Relaxed structures: amorphous C95B5 at 3.193 g/cm³

A learned potential made each cell by melting and quenching, and DFT then relaxed it at 0 K.

A cell of the glass, at a fixed density (B4C93), relaxed in r2SCAN+rVV10:
97
Lattice="8.4502 0 0 0 8.4502 0 0 0 8.4502" pbc="T T T"
C 1.17 4.356 0.014
C 6.456 2.874 0.205
C 3.201 6.175 0.225
C 4.228 1.942 0.407
C 0.107 0.955 0.454
C 1.145 8.253 0.488
C 2.764 1.858 0.588
C 3.648 7.74 0.661
C 5.142 3.022 0.948
C 6.638 8.055 0.999
C 2.438 0.182 1.107
C 7.716 3.097 1.102
C 0.487 6.859 1.06
B 6.79 5.569 1.285
C 1.811 4.264 1.425
C 3.043 5.175 1.47
C 4.979 1.646 1.615
C 7.484 7.013 1.583
C 8.292 1.905 1.714
C 2.312 2.808 1.747
C 4.578 4.31 1.709
C 5.398 5.506 1.838
C 5.754 0.346 1.892
C 4.502 7.885 1.99
C 7.75 4.179 2.196
C 1.192 2.092 2.275
C 0.674 4.774 2.351
C 0.747 6.262 2.57
C 4.591 6.548 2.606
C 2.33 8.419 2.669
C 3.19 5.926 2.78
C 4.217 1.613 2.879
C 3.333 2.743 2.977
C 3.722 0.223 3.074
C 1.377 1.012 3.061
C 7.583 1.749 3.066
C 7.849 6.984 3.078
C 4.369 3.873 3.158
C 2.023 6.869 3.171
C 6.373 0.874 3.263
C 7.247 3.279 3.546
C 0.241 1.012 3.927
C 5.295 1.776 3.918
C 3.593 4.917 3.913
C 5.642 3.285 3.993
C 4.976 6.877 4.018
C 6.461 6.941 4.148
C 8.197 8.086 4.18
C 2.585 2.707 4.254
C 6.784 8.375 4.348
C 4.165 8.256 4.494
B 2.582 4.072 4.8
B 1.892 7.067 4.774
C 8.116 3.378 4.92
C 4.354 5.819 4.875
C 4.918 0.998 5.168
C 0.525 1.945 5.197
C 2 1.952 5.268
C 0.427 7.33 5.329
C 5.587 3.826 5.513
C 0.287 4.581 5.463
C 6.664 6.324 5.473
C 3.111 7.829 5.475
C 6.266 0.469 5.646
C 3.25 6.42 5.629
C 5.527 5.347 5.779
C 8.084 5.967 5.819
C 1.709 4.479 6.031
B 6.901 3.212 6.152
C 4.368 3.315 6.238
C 4.234 1.83 6.343
C 2.217 5.833 6.325
C 6.967 1.603 6.438
C 0.018 1.334 6.476
C 2.744 1.522 6.514
C 6.378 7.63 6.463
C 0.367 8.216 6.571
C 2.858 0.039 6.808
C 3.656 4.1 7.293
C 5.401 5.747 7.347
C 7.63 7.699 7.312
C 2.172 3.769 7.424
C 7.935 6.142 7.439
C 5.336 7.265 7.417
C 1.59 7.924 7.469
C 7.114 3.839 7.631
C 1.906 6.459 7.647
C 4.822 1.235 7.696
C 2.055 2.244 7.69
C 6.368 1.46 7.837
C 0.552 1.986 7.791
C 4.127 5.263 7.829
C 4.23 8.233 7.76
C 6.792 5.287 8.005
C 0.008 3.4 8.281
C 0.721 5.867 8.292
C 7.259 0.311 8.392

A cell of the glass, at a fixed density (B6C95), relaxed in r2SCAN+rVV10:
101
Lattice="8.5596 0 0 0 8.5596 0 0 0 8.5596" pbc="T T T"
C 0.497 6.747 0.068
C 5.856 1.714 0.178
C 2.565 1.231 0.345
C 3.446 5.869 0.267
C 0.678 3.003 0.415
C 7.312 1.446 0.478
B 5.377 7.054 0.484
C 5.044 3.945 0.597
C 2.238 5.006 0.686
C 8.027 7.638 0.76
C 3.784 0.512 0.853
C 3.919 3.095 1.005
C 7.078 5.362 1.159
C 1.087 5.876 1.195
C 6.791 6.89 1.235
C 4.676 1.729 1.327
C 1.52 1.945 1.284
C 4.22 6.52 1.459
C 0.24 3.578 1.758
C 2.864 4.035 1.765
C 5.874 4.612 1.818
C 8.465 5.02 1.784
B 3.684 7.93 1.872
C 7.538 1.474 1.978
C 1.768 3.14 2.187
C 0.341 8.099 2.209
C 0.5 1.065 2.259
B 1.473 6.849 2.416
C 4.868 5.618 2.511
C 7.642 2.86 2.622
C 6.519 7.542 2.591
C 6.395 0.631 2.734
C 5.129 1.58 2.799
C 6.444 3.755 2.992
B 3.529 4.908 3.048
C 0.269 5.39 3.177
C 3.474 8.485 3.232
C 7.869 7.697 3.285
C 5.654 6.55 3.498
C 3.984 1.082 3.637
C 5.564 2.759 3.6
C 1.719 2.951 3.64
C 2.481 6.288 3.588
C 0.829 1.753 3.684
C 8.129 2.478 4.046
C 0.972 4.383 4.013
C 8.219 6.451 4.022
B 6.985 0.206 4.127
C 3.269 7.469 4.202
C 6.89 4.525 4.529
C 6.827 6.005 4.453
C 3.359 4.323 4.599
C 4.72 7.157 4.616
C 2.087 5.211 4.668
C 2.706 2.972 4.789
C 8.302 3.817 4.774
C 0.721 0.853 4.94
C 7.792 1.267 4.907
C 3.565 1.663 4.986
C 5.526 2.789 4.953
C 1.195 8.041 5.154
C 5.883 8.161 5.205
C 0.482 6.825 5.375
C 2.602 7.952 5.525
C 5.898 4.055 5.583
C 4.369 4.709 5.677
C 2.757 0.817 5.826
C 4.358 6.248 5.822
C 6.624 6.915 5.78
C 4.839 1.931 5.914
C 1.605 5.835 5.967
C 1.73 2.941 6.083
C 1.486 1.472 6.208
C 0.292 3.632 6.161
C 5.783 0.765 6.309
C 7.248 1.324 6.264
C 2.946 6.733 6.42
C 7.967 7.154 6.456
C 5.569 6.386 6.61
C 7.764 2.786 6.935
C 3.899 4.118 6.996
C 0.722 4.944 6.979
C 7.997 0.17 7.068
C 4.501 2.72 7.19
C 6.673 3.771 7.216
C 2.487 3.486 7.297
C 0.636 1.01 7.449
C 8.275 5.979 7.525
C 5.631 0.425 7.802
C 5.681 5.838 7.837
C 3.115 7.075 7.925
C 8.369 2.183 8.145
C 5.663 3.033 8.072
C 1.521 4.182 8.148
C 7.032 5.192 8.082
C 1.643 0.356 8.246
B 3.262 2.456 8.171
C 4.471 4.967 8.191
C 1.746 7.584 8.266
C 4.442 8.209 8.333
C 7.333 0.085 8.387

A cell of the glass, at a fixed density (B4C93), relaxed in r2SCAN+rVV10:
97
Lattice="8.4502 0 0 0 8.4502 0 0 0 8.4502" pbc="T T T"
C 0.615 2.886 0.048
C 1.315 1.465 0.085
C 3.784 5.714 0.074
C 7.171 1.479 0.171
C 6.829 4.191 0.22
C 3.121 4.583 0.394
C 7.727 5.406 0.441
C 5.679 1.179 0.468
C 5.743 7.257 0.744
C 4.783 2.348 0.851
C 3.242 7.717 0.87
C 4.369 6.643 1.016
C 1.879 6.95 0.963
C 0.578 7.739 1.131
C 3.426 1.756 1.226
C 0.419 4.961 1.307
C 0.871 0.717 1.384
C 6.064 4.21 1.431
C 6.897 6.396 1.355
C 0.551 3.535 1.545
C 5.724 0.14 1.606
C 7.869 1.31 1.614
C 1.569 5.687 1.681
C 3.325 0.356 1.849
C 5.224 3.287 1.855
C 2.612 4.616 1.863
C 7.825 7.363 2.12
C 6.105 5.423 2.209
C 7.073 0.215 2.296
B 7.87 2.753 2.301
C 4.641 6.075 2.371
C 2.009 0.648 2.544
C 2.603 2.206 2.502
C 1.774 3.448 2.473
C 4.531 0.169 2.683
C 3.682 5.013 2.843
C 4.477 3.697 3.071
B 1.06 6.248 3.264
C 4.557 7.266 3.341
C 6.616 4.874 3.537
C 3.629 2.565 3.55
C 8.122 6.844 3.579
C 1.839 7.795 3.58
C 7.015 0.755 3.683
C 7.465 3.459 3.685
C 4.517 1.3 3.812
C 5.941 1.582 3.882
C 1.511 3.8 4.076
C 5.474 4.065 4.141
C 3.071 5.575 4.15
C 3.203 7.205 4.184
C 1.638 5.264 4.329
C 6.917 6.124 4.303
C 5.623 6.995 4.388
C 8.281 0.81 4.48
C 6.268 2.802 4.523
C 0.504 7.838 4.487
C 0.115 3.385 4.666
C 2.871 3.2 4.768
C 0.349 1.941 5.074
C 4.025 1.001 5.346
C 3.518 4.583 5.296
C 4.917 4.682 5.304
C 4.996 7.254 5.545
C 3.686 7.954 5.485
C 7.123 5.612 5.733
C 1.441 5.603 5.829
C 2.851 2.126 5.888
C 6.212 2.243 5.948
C 7.907 4.214 5.91
C 0.738 7.088 5.868
C 1.288 1.948 6.23
C 5.221 1.313 6.314
C 5.773 5.264 6.391
C 2.836 5.154 6.474
C 7.859 6.682 6.552
C 0.541 4.735 6.742
C 7.012 3.206 6.76
C 5.108 6.55 6.796
C 2.985 7.723 6.847
C 1.465 7.869 6.945
C 0.835 0.819 7.238
C 3.632 6.266 7.17
C 7.163 7.86 7.16
C 3.325 2.644 7.278
C 1.223 3.546 7.32
C 5.913 4.098 7.394
C 7.793 0.54 7.538
C 2.603 3.983 7.529
C 5.029 0.502 7.685
C 0.047 5.875 7.699
C 5.803 7.595 7.711
B 4.684 3.136 7.866
C 3.506 0.157 7.963
C 7.558 2.871 8.163
B 0.985 7.026 8.197
C 2.81 1.56 8.325

A cell of the glass, at a fixed density (B6C95), relaxed in r2SCAN+rVV10:
101
Lattice="8.5596 0 0 0 8.5596 0 0 0 8.5596" pbc="T T T"
C 2.416 2.354 0.009
C 3.346 4.628 0.07
C 7.309 7.145 0.12
C 5.714 7.392 0.14
B 1.121 8.043 0.082
C 2.103 3.762 0.223
C 5.313 0.224 0.447
C 2.95 6.089 0.427
C 7.541 3.512 0.505
C 7.02 4.761 0.47
C 5.59 5.11 0.618
C 1.337 6.398 0.582
C 3.785 0.339 0.729
C 4.672 2.671 0.899
C 3.385 1.812 0.953
C 4.428 4.159 1.089
C 7.429 1.13 1.235
C 5.344 6.489 1.263
C 1.155 0.229 1.447
C 7.755 7.215 1.601
C 6.011 0.786 1.654
C 7.585 2.607 1.676
C 1.652 3.603 1.654
C 3.823 6.618 1.651
C 8.292 0.056 1.874
C 0.506 6.322 2.029
C 3.506 8.05 2.002
C 5.346 2.04 2.131
B 0.291 3.363 2.266
C 6.366 7.034 2.295
C 2.965 1.972 2.403
C 6.448 2.872 2.523
C 2.067 8.196 2.465
C 1.783 1.092 2.574
C 3.895 4.344 2.569
C 2.647 3.451 2.738
C 5.901 8.412 2.796
C 0.134 5.007 2.85
C 3.63 5.803 2.897
C 4.25 1.6 3.122
C 4.427 0.051 3.168
C 6.313 4.026 3.186
C 7.244 5.043 3.247
C 8.294 0.287 3.324
C 1.381 7.108 3.256
C 0.676 1.416 3.414
C 6.492 6.283 3.552
C 4.984 4.373 3.712
C 6.914 0.162 3.902
C 5 5.914 3.891
C 2.325 6.02 3.869
C 0.47 2.577 4.075
C 1.127 5.028 4.055
B 1.727 3.598 4.192
C 0.251 7.702 4.194
C 3.913 8.037 4.418
C 4.254 2.12 4.534
C 7.225 7.235 4.49
C 6.787 1.337 4.762
C 7.784 2.418 4.903
C 4.571 3.629 4.908
C 4.442 6.79 5.001
C 2.972 0.152 5.133
C 3.078 1.525 5.199
C 3.185 6 5.333
C 5.499 1.659 5.386
B 0.409 5.202 5.492
C 7.065 3.496 5.602
C 0.553 8.313 5.586
C 2.338 3.675 5.723
C 3.584 4.502 5.774
C 5.657 3.087 5.869
C 7.539 4.731 5.863
B 8.265 1.153 6.031
C 6.875 7.09 5.978
C 2.448 2.298 6.131
C 1.995 8.115 6.088
C 5.364 7.485 6.183
B 5.507 0.517 6.428
C 1.353 4.38 6.502
C 2.432 6.681 6.465
C 7.96 8.048 6.496
C 1.23 5.855 6.683
C 6.844 5.658 6.776
C 5.05 3.252 7.186
C 4.227 4.483 7.233
C 2.182 0.307 7.348
C 2.108 1.73 7.377
C 8.233 1.886 7.455
C 5.363 5.451 7.523
C 4.92 6.864 7.504
C 3.375 6.918 7.76
C 5.881 1.047 7.889
C 0.93 4.114 7.862
C 8.422 3.117 8.017
C 8.108 8.188 7.956
C 0.585 5.614 8.057
C 7.633 5.784 8.118
C 5.324 2.404 8.163
C 3.063 8.268 8.176
C 7.443 0.966 8.29

A cell of the glass, at a fixed density (B4C94), relaxed in r2SCAN+rVV10:
98
Lattice="8.4793 0 0 0 8.4793 0 0 0 8.4793" pbc="T T T"
C 0.409 3.425 0.304
C 8.084 5.961 0.332
C 0.489 4.857 0.704
C 4.065 2.356 0.837
B 3.116 5.79 0.83
C 1.725 0.362 0.852
C 4.203 0.744 0.91
C 5.79 6.704 0.934
C 7.694 8.431 0.903
C 5.674 5.241 1.007
C 6.368 2.5 1.112
C 2.773 2.995 1.23
C 7.282 6.97 1.266
C 6.656 0.986 1.457
C 3.017 0.02 1.568
C 0.56 0.003 1.668
C 0.2 2.619 1.67
C 2.842 4.524 1.686
C 1.111 1.414 1.772
C 5.129 2.957 1.83
C 3.445 7.046 1.783
C 5.278 0.372 1.944
C 1.335 4.885 1.947
C 5.357 4.452 2.02
C 4.981 7.315 1.996
C 7.329 2.23 2.138
C 2.306 2.031 2.464
C 0.768 3.68 2.734
C 7.623 6.916 2.718
C 3.151 0.818 2.908
C 1.373 6.089 2.949
C 0.518 7.424 2.858
C 3.412 4.932 3.044
C 2.827 6.373 3.067
C 4.704 0.947 3.23
C 5.117 2.412 3.34
C 4.939 5.108 3.25
C 5.272 6.604 3.254
C 1.857 2.959 3.525
B 6.777 2.492 3.609
C 6.65 6.815 3.715
C 8.469 4.357 3.772
C 0.935 8.294 4.034
C 2.951 3.918 4.063
C 2.416 8.461 4.189
C 7.366 3.844 4.29
C 0.936 5.399 4.275
C 0.34 1 4.368
C 3.078 7.113 4.355
C 5.156 0.114 4.506
C 7.405 1.183 4.5
C 4.231 3.2 4.522
C 4.553 7.19 4.475
C 6.626 8.337 4.602
C 2.624 1.246 4.838
C 1.386 2.014 4.767
B 5.159 4.585 4.873
C 2.204 4.767 5.034
C 6.586 6.199 5.139
C 3.785 1.997 5.386
C 6.784 4.65 5.381
C 5.076 6.188 5.466
C 0.932 6.287 5.541
C 2.467 6.273 5.515
C 4.852 0.968 5.695
C 7.129 7.43 5.793
B 0.222 7.636 5.8
C 7.274 1.776 5.858
C 1.146 2.635 6.155
C 1.621 4.133 6.262
C 5.963 1.72 6.361
C 8.218 2.448 6.522
C 0.586 5.231 6.604
C 7.685 4.733 6.71
C 3.997 0.539 6.85
C 3.41 1.894 6.923
C 4.608 6.301 6.937
C 3.071 6.605 6.892
C 0.474 8.348 7.195
C 1.986 1.946 7.35
C 6.773 7.369 7.283
C 3.001 8.061 7.318
C 5.647 2.462 7.409
C 3.908 4.02 7.482
C 2.487 4.252 7.502
C 4.813 4.961 7.455
C 7.873 3.35 7.614
C 7.117 5.67 7.706
C 1.733 0.404 7.795
C 4.293 2.673 7.827
C 5.375 7.288 7.937
C 7.822 8.232 7.919
C 2.402 5.745 7.958
C 0.912 5.759 8.029
C 4.378 8.432 8.101
C 6.534 3.239 8.238
C 6.037 4.737 8.207
C 1.867 3.095 8.412

A cell of the glass, at a fixed density (B6C95), relaxed in r2SCAN+rVV10:
101
Lattice="8.5596 0 0 0 8.5596 0 0 0 8.5596" pbc="T T T"
C 7.138 1.572 0.093
C 2.699 1.895 0.285
C 2.825 6.711 0.331
C 8.203 3.973 0.459
B 5.356 4.08 0.537
C 3.034 5.177 0.541
C 7.736 0.243 0.621
B 6.006 6.634 0.588
B 3.818 7.874 0.609
C 0.718 0.234 0.875
C 3.517 0.832 1.029
C 1.743 2.965 1.046
C 7.392 2.785 1.133
C 0.012 6.32 1.173
C 4.968 1.192 1.323
C 1.039 7.343 1.301
C 1.891 4.518 1.418
C 4.256 4.9 1.435
C 4.881 7.319 1.507
C 0.377 4.874 1.574
C 6.139 3.36 1.812
C 7.164 6.736 1.796
C 2.349 7.276 1.837
C 7.036 8.356 1.993
C 5.124 2.411 2.094
C 5.507 8.547 2.139
C 2.718 0.272 2.211
C 1.297 0.764 2.203
C 1.084 2.23 2.302
C 8.111 2.295 2.435
C 4.433 6.208 2.413
C 3.695 4.116 2.487
C 3.987 2.869 2.773
C 2.473 4.809 2.76
C 2.897 6.337 2.88
C 7.727 0.756 3.044
C 6.457 4.179 3.101
C 6.811 5.833 3.062
C 0.194 4.55 3.292
C 0.485 0.105 3.368
C 7.739 3.383 3.518
C 4.906 0.213 3.629
C 3.362 0.624 3.584
C 5.368 6.14 3.645
B 0.654 7.119 3.612
C 1.696 2.64 3.671
C 3.175 2.179 3.776
C 1.6 4.181 3.752
C 8.161 5.862 3.898
C 2.221 6.995 4.136
C 7.078 1.046 4.407
C 5.638 1.333 4.35
B 5.317 4.728 4.432
C 5.155 7.437 4.469
C 2.554 8.546 4.677
C 1.108 0.465 4.752
C 7.877 2.373 4.824
C 0.869 1.979 4.866
C 3.751 2.716 5.138
C 2.161 4.645 5.063
C 5.112 2.238 5.226
C 3.743 4.276 5.239
C 2.119 6.138 5.328
C 8.204 5.73 5.432
C 6.327 7.466 5.37
C 7.132 8.512 5.471
C 6.102 4.465 5.907
C 0.774 6.519 6
C 4.417 7.287 5.978
C 0.743 8.206 6.104
C 2.986 0.508 6.209
C 1.357 2.533 6.169
C 7.25 2.471 6.203
C 1.504 3.919 6.154
B 2.981 2.121 6.345
C 5.868 2.948 6.342
C 7.507 4.895 6.295
C 3.213 6.39 6.383
C 5.712 6.781 6.57
C 4.293 0.016 6.661
C 7.989 0.09 6.676
C 3.882 5.026 6.669
C 5.398 5.323 6.926
C 1.914 8.45 7.111
C 7.86 1.663 7.262
C 1.049 6.08 7.401
C 0.72 2.097 7.498
C 1.54 4.485 7.468
C 5.254 0.224 7.632
C 2.268 6.977 7.557
C 3.48 2.765 7.758
C 3.067 4.352 7.777
C 6.116 7.567 7.799
C 5.046 2.779 7.922
C 7.525 5.055 7.934
C 7.587 7.814 7.923
C 1.527 0.964 8.214
C 8.348 6.352 8.202
C 6.073 5.222 8.323
C 0.844 3.356 8.39
C 5.591 1.434 8.47
